Relaxed structures: Ag3Sc on amorphous Al2O3

The learned potential PET-MAD made the oxide and the electrode by melting and quenching. DFT then relaxed the atoms toward forces of 0.1 eV/Å.

A periodic stack of oxide and electrode (Ag48Al58O87Sc16), relaxed in r2SCAN:
209
Lattice="10.5 0 0 0 10.5 0 0 0 27.0816" pbc="T T T"
O 9.917 10.249 0.044
Al 7.036 4.705 0.051
Al 6.007 7.631 0.417
O 7.489 8.684 0.403
Al 9.901 3.56 0.509
Al 10.47 6.608 0.912
O 9.043 2.049 1.014
O 6.812 6.15 1.056
O 1.664 6.445 1.07
O 4.3 1.926 1.256
Al 7.248 1.958 1.296
O 1.189 3.429 1.251
O 6.488 3.586 1.29
O 3.919 4.812 1.275
O 2.305 9.543 1.359
Al 4.811 0.196 1.482
O 6.547 0.333 1.53
O 9.724 5.101 1.538
Al 9.829 0.536 1.627
Al 4.849 3.443 1.957
O 10.43 8.017 2.002
O 5.47 8.446 1.968
Al 2.608 5.56 2.239
O 0.778 1.147 2.317
Al 1.688 8.213 2.326
Al 7.156 9.336 2.35
Al 6.985 6.155 2.849
O 8.88 10.036 2.808
Al 2.272 0.282 2.874
Al 1.254 2.873 3.028
O 2.974 7.176 2.977
O 7.618 2.082 3.093
O 7.763 7.732 3.09
O 4.074 10.408 3.056
Al 9.546 4.846 3.31
Al 4.603 7.626 3.331
Al 9.427 8.193 3.448
O 2.071 4.536 3.584
O 7.818 4.776 3.551
O 5.248 3.505 3.657
O 5.431 6.109 3.654
O 1.46 9.446 3.75
O 2.487 1.819 3.805
O 10.202 3.346 3.904
O 9.955 6.414 3.937
O 6.706 10.127 4.101
Al 6.955 3.304 4.231
Al 8.053 0.806 4.272
Al 5.008 10.207 4.575
O 4.715 8.474 4.848
O 9.756 0.869 5.032
Al 4.775 4.689 4.973
O 9.984 8.57 5.169
Al 0.505 10.056 5.169
O 7.281 1.993 5.474
Al 2.82 1.947 5.554
Al 2.159 4.666 5.567
O 3.585 5.946 5.565
Al 10.102 6.826 5.624
Al 10.146 2.569 5.698
O 4.177 0.638 5.808
O 3.659 3.529 5.767
O 6.392 4.425 5.804
O 1.344 3.006 5.891
O 1.742 0.279 6.206
Al 4.302 7.419 6.237
O 0.82 5.74 6.286
O 8.715 6.307 6.575
Al 7.084 5.676 6.957
O 5.777 6.906 7.115
Al 3.218 10.213 7.13
O 3.37 8.482 7.205
Sc 6.871 2.645 7.28
Sc 10.025 5.548 8.047
Ag 9.502 2.852 8.246
Ag 1.119 0.87 8.805
Ag 8.758 0.313 8.948
Ag 2.367 6.824 8.89
Ag 3.979 1.236 9.068
Ag 0.134 8.55 9.134
Sc 5.515 7.082 9.181
Ag 7.121 4.651 9.288
Ag 6.159 10.08 9.367
Ag 1.373 4.061 9.597
Ag 4.043 4.722 9.859
Ag 8.307 7.093 10.322
Ag 3.774 9.062 10.395
Ag 5.66 2.79 10.789
Ag 9.415 4.568 10.78
Sc 10.186 1.809 11.06
Ag 2.552 2.153 11.168
Sc 1.018 6.813 11.288
Ag 9.199 9.412 11.451
Ag 1.456 10.011 11.525
Ag 7.425 0.955 11.644
Ag 4.142 6.675 11.954
Sc 6.331 8.743 12.021
Sc 6.832 5.318 12.25
Ag 4.431 0.649 12.438
Ag 1.032 4.09 12.555
Sc 3.873 3.927 12.956
Ag 8.766 3.144 13.122
Ag 9.603 5.953 13.31
Ag 0.204 8.467 13.526
Ag 3.262 8.885 13.515
Ag 1.096 1.571 13.653
Ag 6.182 2.448 13.656
Ag 2.051 6.298 14.014
Sc 8.902 0.273 14.117
Ag 7.844 7.899 14.342
Ag 5.909 10.034 14.622
Sc 5.104 6.81 14.693
Ag 3.773 1.502 15.148
Ag 7.699 5.048 15.137
Sc 10.319 3.673 15.314
Ag 1.308 10.049 15.381
Ag 2.545 4.057 15.591
Ag 5.275 3.926 15.802
Ag 7.774 2.289 15.911
Sc 10.255 7.131 15.998
Ag 2.729 7.873 16.252
Ag 7.993 9.897 16.815
Ag 1.189 1.867 16.913
Ag 7.289 6.999 17.084
Ag 5.274 8.832 17.172
Ag 3.173 0.013 17.609
Ag 4.379 5.914 17.579
Ag 5.856 1.363 17.674
Ag 9.271 4.88 17.7
Ag 1.485 5.511 17.798
Ag 0.158 9.918 17.837
Sc 3.517 2.892 18.139
Sc 9.002 2.008 18.386
Sc 6.703 4.446 18.584
Ag 9.645 7.492 18.653
Sc 2.137 7.913 19.185
Al 3.427 5.187 19.845
O 2.771 3.499 19.964
Al 9.132 4.959 20.247
O 8.352 2.061 20.318
O 3.656 8.622 20.315
O 7.202 4.964 20.523
O 6.73 10.046 20.589
Al 5.215 9.144 20.832
O 10.38 3.712 20.908
O 6.242 7.623 20.913
O 9.373 8.482 20.9
O 1.55 7.531 21.08
Al 7.71 8.639 21.146
Al 7.125 1.151 21.237
Al 1.693 3.061 21.289
O 0.71 1.452 21.408
O 4.255 5.505 21.4
Al 5.986 5.931 21.394
Al 9.593 2.1 21.676
O 9.641 5.897 21.742
Al 10.456 7.463 21.778
Al 2.935 8.387 21.974
O 5.787 1.812 22.061
O 8.543 0.723 22.358
O 2.817 2.019 22.431
O 4.556 9.607 22.412
O 1.78 4.537 22.518
Al 1.613 0.777 22.74
Al 10.483 4.622 22.706
O 1.844 9.548 22.721
O 7.572 8.664 22.927
Al 4.435 2.26 23.019
O 9.807 3.035 23.184
Al 3.288 5.348 23.158
O 6.317 5.993 23.197
O 3.311 7.195 23.222
O 4.536 3.963 23.508
O 0.146 7.615 23.586
Al 8.345 10.103 23.682
Al 6.69 7.553 23.993
Al 5.195 10.101 23.983
O 7.321 3.326 24.249
Al 6.062 4.517 24.184
Al 0.886 9.154 24.225
O 0.773 0.51 24.28
O 6.835 0.146 24.407
O 9.901 5.125 24.37
O 4.488 1.202 24.522
O 5.255 8.419 24.646
Al 9.195 3.466 24.834
Al 9.581 6.765 24.808
O 9.469 9.4 24.846
Al 3.651 7.485 25.049
Al 7.181 1.743 25.066
O 3.202 5.702 25.051
O 8.897 1.603 25.222
O 7.895 7.168 25.158
O 2.283 8.784 25.436
Al 10.473 1.016 25.806
O 5.772 4.841 25.906
O 0.274 2.967 26.038
O 3.465 3.242 26.259
Al 4.541 1.735 26.359
O 6.315 1.914 26.54
O 8.57 4.165 26.492
Al 4.065 5.127 26.494
O 10.015 7.324 26.473
Al 8.95 8.824 26.497
O 1.73 1.001 26.595
O 4.519 7.054 26.693
Al 1.884 2.745 26.838
Al 2.565 9.957 26.768
O 4.267 10.441 26.858

A periodic stack of oxide and electrode (Ag48Al58O87Sc16), relaxed in r2SCAN:
209
Lattice="10.5 0 0 0 10.5 0 0 0 27.6942" pbc="T T T"
Al 2.847 6.251 0.093
O 6.249 3.7 0.208
Al 0.342 0.865 0.327
O 8.985 4.83 0.252
O 4.068 1.649 0.408
Al 5.847 1.995 0.36
O 3.545 4.501 0.44
O 6.276 6.188 0.377
Al 2.853 2.916 0.65
O 1.731 10.21 0.712
Al 3.575 10.418 0.686
O 1.103 6.331 0.876
Al 7.349 4.94 1.048
Al 5.711 7.841 1.015
Al 1.114 8.268 0.956
O 9.774 8.518 1.157
O 4.036 7.104 1.311
Al 10.149 5.544 1.407
O 4.951 9.672 1.553
O 10.222 1.494 1.863
O 6.219 1.546 2.036
O 8.826 6.379 2.274
O 2.395 2.753 2.36
O 6.661 7.919 2.521
O 8.135 10.056 2.54
O 0.27 4.419 2.586
O 1.908 8.244 2.607
Al 8.523 8.24 2.615
Al 6.325 10.271 2.617
O 7.293 4.365 2.732
Al 0.642 2.716 2.824
Al 3.332 7.119 2.932
Al 6.54 2.827 3.239
O 2.726 5.524 3.3
Al 9.304 0.776 3.354
Al 3.188 3.841 3.583
Al 8.152 5.688 3.86
O 7.911 1.927 3.953
O 4.836 3.18 4.019
Al 1.116 8.715 4.113
Al 0.922 5.311 4.158
O 10.232 9.813 4.155
O 0.091 1.906 4.269
O 4.359 7.605 4.333
O 8.374 7.66 4.335
O 5.996 9.762 4.256
Al 6.261 7.836 4.392
O 1.794 3.802 4.739
O 9.655 5.181 4.723
O 6.611 5.971 4.836
O 1.071 7.043 4.834
O 2.279 9.454 5.176
Al 1.128 2.349 5.712
Al 3.555 8.358 5.724
Al 7.777 1.983 5.751
Al 4.666 2.568 5.784
O 6.043 1.454 5.917
O 3.053 1.843 5.902
Al 6.053 10.127 6.028
Al 10.071 10.209 5.994
O 8.524 0.455 6.098
O 7.855 3.731 6.051
Al 8.414 7.766 6.131
O 6.778 8.454 6.17
Al 9.441 4.684 6.439
O 0.913 0.694 6.504
Al 6.608 5.05 6.466
O 4.351 9.732 6.502
Al 2.696 0.21 6.609
O 10.031 8.48 6.557
O 5.106 3.976 6.727
Al 0.937 7.245 6.691
O 0.07 3.275 6.796
O 8.283 6.168 6.905
O 2.667 7.576 7.048
O 0.347 5.704 7.191
Sc 0.69 4.189 8.511
Sc 5.23 4.089 8.787
Ag 6.543 8.822 8.825
Ag 6.817 1.145 8.911
Sc 7.742 6.114 8.94
Sc 3.39 8.323 8.904
Ag 1.417 0.229 9.071
Ag 8.421 3.489 9.303
Ag 4.179 0.554 9.424
Ag 9.104 10.17 9.918
Ag 2.728 2.843 10.13
Ag 2.602 5.678 10.058
Ag 0.767 8.061 10.151
Ag 5.327 6.729 10.379
Ag 10.485 2.103 10.688
Ag 10.087 5.513 10.914
Ag 8.254 7.821 11.253
Sc 6.198 9.911 11.256
Ag 7.501 2.065 11.481
Ag 7.139 4.866 11.574
Sc 2.325 10.436 11.684
Sc 4.115 4.552 12.133
Ag 3.197 7.532 12.137
Ag 4.578 1.758 12.206
Sc 9.589 0.332 12.795
Ag 1.862 2.688 12.828
Ag 0.317 8.214 12.902
Ag 9.493 3.467 13.017
Ag 1.293 5.521 13.295
Sc 5.85 6.896 13.315
Ag 8.88 6.209 13.511
Ag 4.68 9.635 13.496
Ag 7.654 8.953 13.768
Ag 6.719 1.144 13.98
Ag 6.199 3.965 14.144
Ag 1.455 0.534 14.655
Ag 3.685 5.629 14.772
Sc 2.469 8.335 14.812
Sc 3.773 2.723 15.089
Ag 9.24 1.456 15.42
Ag 0.858 3.393 15.369
Ag 9.895 9.146 15.444
Ag 8.61 4.257 15.621
Ag 4.149 0.071 15.925
Ag 7.775 7.035 15.942
Ag 5.124 7.898 15.907
Sc 0.168 6.25 16.029
Sc 7.104 9.898 16.425
Ag 6.798 2.332 16.53
Sc 5.709 5.145 16.874
Ag 3.062 6.77 17.34
Ag 1.888 1.208 17.359
Ag 2.661 4.05 17.443
Ag 1.233 8.912 17.548
Ag 9.6 0.365 18.006
Ag 4.545 1.99 18.048
Sc 10.19 3.17 18.22
Ag 8.44 5.437 18.24
Ag 9.205 8.106 18.216
Ag 6.411 7.944 18.437
Sc 3.925 9.437 18.438
Ag 0.784 5.938 18.682
Ag 6.778 0.267 19.015
Ag 6.86 3.338 19.096
O 0.268 2.789 20.107
O 3.455 8.849 20.323
Al 10.14 1.204 20.724
O 6.494 7.044 20.752
O 1.621 5.178 20.97
Al 4.863 7.889 21.034
O 0.518 10.09 20.953
O 5.817 3.613 21.185
Al 5.95 5.34 21.313
Al 2.031 9.283 21.288
O 4.321 6.114 21.427
Al 0.439 6.444 21.397
O 9.494 7.514 21.444
O 8.758 0.388 21.471
Al 0.566 3.648 21.703
Al 9.491 9.34 21.922
Al 3.101 4.889 22.048
Al 7.786 7.211 21.954
O 1.627 7.691 22.027
O 6.591 1.054 22.335
O 5.2 9.091 22.317
O 9.94 2.327 22.372
O 2.187 3.296 22.383
O 10.342 5.159 22.623
Al 5.671 2.553 22.655
Al 8.281 1.675 22.844
O 7.065 5.773 22.763
O 7.888 8.75 22.757
O 2.485 10.203 22.761
Al 6.76 10.01 23.208
O 4.427 3.904 23.255
O 4.315 1.35 23.459
O 7.237 3.1 23.541
O 10.336 9.596 23.49
Al 4.176 9.978 23.473
Al 3.095 2.574 23.714
O 2.86 5.746 23.665
Al 2.209 7.33 23.654
Al 1.192 0.15 23.898
Al 7.14 4.715 24.191
O 8.143 0.572 24.333
Al 10.31 5.521 24.321
O 3.304 8.48 24.423
O 1.536 1.749 24.474
O 0.627 7.096 24.499
O 5.68 9.828 24.636
Al 4.017 4.933 24.79
O 8.657 5.226 24.996
Al 10.357 8.635 24.979
O 3.074 3.478 25.346
O 5.784 4.825 25.368
O 1.237 9.737 25.484
O 0.44 4.425 25.619
Al 1.437 2.97 25.742
Al 8.269 1.119 25.986
O 9.142 8.187 26.046
Al 2.737 8.953 26.01
O 9.038 2.591 26.232
Al 9.283 4.232 26.326
O 3.863 6.027 26.298
Al 5.827 9.905 26.354
O 6.603 0.978 26.798
O 4.079 9.812 26.769
Al 5.21 5.055 27.117
O 9.363 0.179 27.164
O 2.178 7.896 27.239
O 1.376 2.32 27.417
O 6.818 8.856 27.487
Al 8.692 9.016 27.455

A periodic stack of oxide and electrode (Ag48Al58O87Sc16), relaxed in r2SCAN:
209
Lattice="10.5 0 0 0 10.5 0 0 0 27.6483" pbc="T T T"
O 4.106 4.977 0.05
O 4.76 2.03 0.097
O 10.301 6.997 0.184
Al 5.93 8.298 0.178
O 6.028 10.007 0.298
O 6.966 3.689 0.382
Al 5.257 3.711 0.532
O 7.653 7.812 0.614
O 0.437 1.317 0.728
Al 0.696 3.085 0.907
Al 2.556 4.996 0.945
Al 5.847 0.958 1.135
O 4.51 7.88 1.104
O 0.511 9.239 1.235
Al 8.05 3.174 1.629
O 2.326 3.347 1.695
O 7.526 1.403 1.812
O 9.801 3.592 1.905
O 1.796 6.272 1.918
Al 0.409 7.503 1.896
Al 0.781 0.236 2.156
O 4.946 3.726 2.335
Al 7.832 7.444 2.302
O 4.799 1.092 2.603
Al 3.494 2.473 2.708
O 6.327 6.62 2.712
O 9.344 6.628 2.673
Al 4.7 7.394 2.724
O 2.355 0.648 2.783
Al 8.231 0.269 3.016
O 7.725 4.295 2.963
Al 6.07 4.871 3.159
O 7.703 8.992 3.24
O 9.974 0.336 3.322
Al 9.469 4.875 3.416
Al 3.793 10.411 3.446
O 3.883 6.053 3.519
Al 2.058 6.286 3.701
O 1.08 7.894 3.685
O 4.396 8.777 3.822
O 0.633 5.178 4.108
O 2.948 2.804 4.391
O 7.925 0.943 4.582
O 5.962 5.131 4.861
Al 7.698 8.672 5.056
O 3.919 0.356 5.159
Al 0.406 8.53 5.211
Al 9.685 0.561 5.305
O 8.902 4.601 5.278
O 9.291 9.264 5.437
O 10.429 2.168 5.46
Al 4.266 5.665 5.454
O 2.509 6.137 5.48
Al 1.574 2.787 5.64
Al 4.07 2.247 5.724
Al 4.713 8.923 5.662
O 1.059 10.104 5.694
Al 7.414 5.463 5.807
O 6.372 9.621 5.775
Al 0.888 5.668 5.876
O 7.837 7.154 5.889
Al 6.989 0.811 6.068
O 5.774 2.071 6.222
O 4.838 7.203 6.224
O 4.214 4.024 6.332
O 0.158 7.182 6.348
Al 2.571 0.044 6.429
Al 9.645 3.472 6.562
O 0.895 4.112 6.596
O 2.591 1.784 6.72
O 8.536 0.848 6.963
O 3.544 9.221 7.006
O 6.9 4.777 7.305
Al 5.621 3.552 7.384
Sc 9.12 7.606 7.699
Sc 4.213 7.653 8.194
Sc 8.612 1.401 8.862
Ag 9.917 4.052 9.102
Ag 4.011 4.806 9.206
Sc 7.279 4.886 9.303
Ag 5.737 10.159 9.368
Ag 6.731 7.589 9.542
Ag 0.561 9.376 9.539
Ag 5.936 2.425 9.593
Ag 1.808 6.853 9.574
Ag 3.254 1.438 9.752
Ag 9.573 6.688 10.45
Ag 8.447 9.491 10.478
Ag 0.546 1.663 10.623
Ag 3.195 9.238 10.607
Ag 1.649 4.306 10.7
Ag 4.109 3.353 11.617
Sc 3.953 6.354 11.574
Ag 7.075 6.203 11.944
Sc 5.735 0.871 11.988
Ag 8.649 1.375 11.979
Ag 5.644 8.581 11.986
Ag 6.848 3.453 12.184
Sc 9.592 4.218 12.196
Ag 2.651 0.982 12.471
Ag 1.234 6.548 12.562
Sc 0.219 9.59 12.575
Ag 9.203 7.109 13.395
Ag 3.061 8.666 13.376
Ag 7.83 9.65 13.439
Ag 2.131 3.953 13.517
Ag 0.154 1.945 13.833
Ag 5.142 4.994 13.77
Ag 4.511 2.387 14.239
Ag 5.169 10.144 14.408
Ag 7.806 4.933 14.609
Sc 6.159 7.467 14.613
Sc 7.76 2.023 14.787
Sc 3.041 6.256 15.046
Ag 0.902 8.073 15.023
Sc 2.296 0.538 15.252
Sc 10.473 4.642 15.415
Ag 9.794 10.287 15.444
Ag 9.016 7.279 16.186
Ag 7.251 9.537 16.277
Ag 2.431 3.645 16.458
Sc 5.472 4.248 16.523
Ag 5.446 1.298 16.556
Ag 3.869 8.879 16.562
Ag 0.186 2.011 16.901
Ag 8.381 3.885 17.176
Ag 1.133 6.452 17.424
Ag 6.607 7.141 17.532
Ag 1.21 9.508 17.464
Ag 8.087 1.204 17.731
Ag 3.095 1.056 18.035
Ag 3.974 6.478 18.036
Sc 5.647 9.819 18.716
Ag 9.13 6.029 18.78
Ag 3.715 3.795 18.853
Ag 6.319 4.951 19.101
Ag 5.837 2.103 19.172
Sc 0.083 3.661 19.494
O 3.661 7.199 20.546
O 9.162 2.667 20.584
Al 7.505 3.322 20.721
O 1.711 4.541 20.667
O 5.489 9.576 20.705
Al 2.278 6.235 20.959
O 0.868 7.26 20.998
O 1.018 1.933 21.305
Al 9.116 6.18 21.398
Al 4.159 8.636 21.392
O 2.68 9.737 21.436
Al 6.335 0.538 21.501
O 10.392 10.065 21.526
O 7.718 4.94 21.594
Al 1.128 8.835 21.634
O 8.07 0.302 21.712
Al 9.747 1.326 21.652
O 8.494 7.748 21.826
O 3.404 2.279 21.861
Al 1.916 3.351 21.923
Al 2.285 0.846 22.047
O 6.527 2.471 22.134
Al 4.882 3.076 22.336
Al 8.88 9.332 22.258
O 5.002 4.819 22.452
O 2.536 6.098 22.779
Al 6.748 5.007 23.041
O 9.988 5.735 22.969
O 5.555 0.169 23.134
O 4.443 8.133 23.082
O 9.773 1.981 23.317
Al 4.281 6.281 23.387
O 1.022 8.416 23.376
Al 0.967 6.641 23.478
O 1.644 0.637 23.678
O 1.856 3.471 23.685
O 6.142 6.394 23.906
O 9.255 9.659 23.99
O 4.787 2.841 24.164
O 7.865 4.263 24.218
Al 5.737 1.365 24.432
Al 4.966 9.305 24.427
Al 0.541 9.854 24.444
Al 8.635 2.656 24.466
Al 0.804 2.178 24.622
Al 9.479 5.196 24.663
Al 3.278 3.654 24.796
O 7.475 1.333 24.994
O 3.817 5.378 24.994
O 6.732 8.966 25.044
O 0.572 6.037 25.124
Al 6.885 7.177 25.234
O 9.99 3.51 25.285
Al 8.147 10.117 25.282
O 4.663 0.383 25.428
O 0.143 0.829 25.639
O 8.538 6.721 25.647
O 3.983 8.284 25.621
O 2.593 2.456 25.899
O 0.97 8.962 25.972
Al 4.124 6.421 26.449
Al 3.578 1.149 26.615
O 5.84 6.918 26.634
Al 2.594 8.711 26.599
O 9.039 9.569 26.736
Al 0.916 6.128 26.799
O 2.478 6.923 27.054
Al 8.974 7.817 27.054
Al 0.399 10.342 27.13
O 2.579 10.361 27.268
O 1.155 4.54 27.549

A periodic stack of oxide and electrode (Ag48Al58O87Sc16), relaxed in r2SCAN:
209
Lattice="10.5 0 0 0 10.5 0 0 0 27.8847" pbc="T T T"
O 4.542 2.761 0.033
Al 3.628 1.233 0.11
O 7.872 9.538 0.101
O 5.538 7.521 0.239
Al 9.261 5.322 0.37
Al 2.049 5.526 0.41
O 4.954 10.423 0.395
Al 6.14 3.215 0.621
O 8.683 3.602 0.582
Al 4.285 8.786 0.562
O 7.069 1.717 0.815
Al 6.633 0.024 0.89
O 8.173 6.485 0.886
O 0.386 5.127 0.983
Al 9.552 9.505 0.957
O 9.749 0.749 1.098
O 2.378 7.103 1.188
O 0.988 9.353 1.309
Al 6.558 6.511 1.403
Al 1.134 0.937 1.546
O 5.753 4.816 1.472
Al 8.774 2.134 1.65
O 3.028 1.364 1.929
O 2.584 4.559 1.985
O 3.896 8.917 2.292
O 0.384 2.514 2.356
Al 0.874 4.223 2.475
Al 4.262 4.785 2.518
O 6.614 9.882 2.55
O 9.347 8.911 2.716
Al 3.035 7.452 2.816
O 6.697 7.331 2.911
Al 0.611 9.113 3.053
O 7.978 2.219 3.173
O 0.993 0.274 3.343
O 4.288 6.328 3.325
Al 3.663 1.998 3.45
Al 5.027 9.684 3.45
O 4.66 3.508 3.647
Al 7.736 8.816 3.572
O 1.589 7.836 3.783
O 5.026 0.917 3.878
O 0.078 4.516 3.948
Al 0.671 1.844 4.064
Al 6.829 1.412 4.175
O 2.26 2.573 4.425
Al 5.867 7.044 4.464
O 5.067 8.559 4.724
O 7.74 10.484 4.777
O 7.704 7.769 5.03
Al 5.263 3.867 5.357
O 10.277 1.427 5.465
O 6.531 2.596 5.521
O 6.028 5.538 5.495
O 2.282 5.623 5.469
Al 1.479 7.139 5.496
Al 10.155 4.835 5.587
Al 2.353 3.907 5.759
O 10.26 6.627 5.787
Al 8.959 0.363 5.965
O 8.541 4.446 6.232
Al 8.923 7.706 6.247
O 3.924 3.581 6.365
O 0.718 3.646 6.481
O 1.791 8.495 6.481
O 9.608 9.318 6.551
Al 7.648 2.988 6.846
Al 7.208 5.519 6.897
O 8.665 1.634 7.231
Al 0.067 2.134 7.283
Al 0.714 9.367 7.488
O 8.06 6.903 7.573
O 0.954 0.625 7.717
O 6.643 4.093 7.827
Ag 3.34 5.92 8.069
Ag 5.538 7.426 8.947
Ag 3.302 8.948 8.876
Ag 6.967 10.16 9.029
Ag 4.575 1.239 9.286
Ag 2.767 3.486 9.325
Ag 0.671 5.664 9.412
Sc 8.291 7.625 9.523
Sc 1.603 0.751 9.65
Sc 5.605 4.226 9.589
Ag 0.615 8.431 9.847
Ag 10.452 2.966 9.916
Ag 8.433 4.8 10.465
Ag 9.241 0.041 10.773
Sc 3.417 6.648 10.764
Ag 6.899 1.722 10.977
Sc 5.268 9.514 11.095
Ag 6.309 6.496 11.494
Ag 1.814 4.407 11.695
Ag 10.114 6.763 11.805
Ag 2.471 9.288 11.781
Sc 4.048 2.225 11.911
Ag 0.843 1.391 12.389
Ag 7.776 8.687 12.506
Ag 6.831 3.901 12.633
Sc 9.822 3.915 12.89
Ag 4.262 4.993 12.925
Ag 4.578 7.872 13.41
Ag 5.934 0.292 13.55
Ag 8.615 1.211 13.458
Sc 10.41 9.371 13.474
Sc 1.853 6.699 13.588
Sc 3.117 0.141 14.105
Ag 2.301 3.148 14.051
Ag 8.797 6.51 14.249
Ag 5.157 2.8 14.669
Ag 6.105 5.832 14.911
Ag 8.135 3.745 15.187
Ag 6.861 8.578 15.236
Ag 0.357 4.848 15.407
Sc 0.119 1.924 15.549
Sc 3.342 4.926 15.936
Ag 0.307 7.659 15.855
Ag 3.208 7.867 15.876
Ag 7.087 1.2 16.033
Ag 9.26 9.945 16.133
Ag 3.163 2.062 16.517
Ag 1.704 10.171 16.482
Ag 4.751 10.177 16.469
Ag 6.097 4.117 17.162
Sc 8.818 5.575 17.485
Sc 5.408 6.944 17.531
Ag 8.652 2.762 17.855
Ag 1.008 3.546 17.896
Ag 1.674 6.163 17.88
Ag 7.995 8.17 17.892
Ag 0.177 0.986 18.471
Sc 0.374 8.717 18.549
Ag 5.645 1.792 18.561
Ag 3.77 4.071 18.66
Ag 3.209 8.27 18.736
Ag 8.015 0.239 18.753
Sc 3.021 0.58 19.029
Ag 5.62 9.49 19.127
O 8.781 5.374 19.467
Al 9.738 3.95 20.171
Al 9.565 6.635 20.417
O 0.247 8.004 20.431
O 0.188 2.463 20.911
O 2.518 0.892 21.021
O 2.888 3.888 21.012
O 0.219 5.283 20.971
O 8.532 0.283 21.313
Al 4.556 4.731 21.379
O 6.17 5.652 21.387
O 8.358 7.5 21.436
Al 1.907 2.505 21.54
O 8.389 3.447 21.478
Al 9.197 1.82 21.68
Al 1.751 5.185 21.916
Al 0.99 8.281 21.985
Al 8.613 9.214 22.008
O 3.434 5.939 22.121
Al 7.109 4.405 22.259
O 2.603 8.926 22.262
Al 6.841 7.047 22.398
Al 3.216 0.146 22.482
O 5.548 3.523 22.523
O 10.256 9.227 22.825
O 1.229 6.748 22.876
O 1.362 3.598 22.954
Al 3.497 7.473 23.017
O 5.258 7.69 23.001
O 3.339 1.898 23.179
O 7.351 8.904 23.201
O 9.521 1.791 23.424
O 7.591 5.722 23.521
Al 5.108 2.291 23.782
O 4.305 10.104 23.756
Al 5.78 9.158 23.903
O 6.587 1.392 24.218
Al 10.334 3.142 24.349
Al 2.598 3.368 24.319
O 10.065 4.915 24.367
Al 8.28 1.187 24.625
Al 0.829 6.175 24.573
Al 10.372 9.224 24.585
O 2.314 5.146 24.716
O 3.101 7.723 24.765
O 10.036 7.452 24.872
O 4.27 3.298 25.025
Al 8.699 6.117 24.951
O 1.293 2.486 25.221
O 1.332 9.996 25.179
O 8.906 10.058 25.277
Al 3.562 9.434 25.515
O 8.941 2.525 25.621
O 5.381 8.863 25.637
O 4.968 5.943 25.857
Al 3.151 6.227 25.87
O 7.615 7.394 25.88
Al 1.759 0.988 26.037
O 3.5 0.665 26.147
Al 5.909 7.324 26.341
Al 4.717 4.128 26.53
O 8.908 5.197 26.513
Al 8.546 8.757 26.529
Al 8.207 3.61 26.719
O 1.513 6.638 26.726
O 6.492 3.836 26.854
O 3.269 4.933 27.215
O 3.029 8.802 27.209
O 10.108 8.546 27.388
O 1.729 1.225 27.77
Al 1.419 8.165 27.787
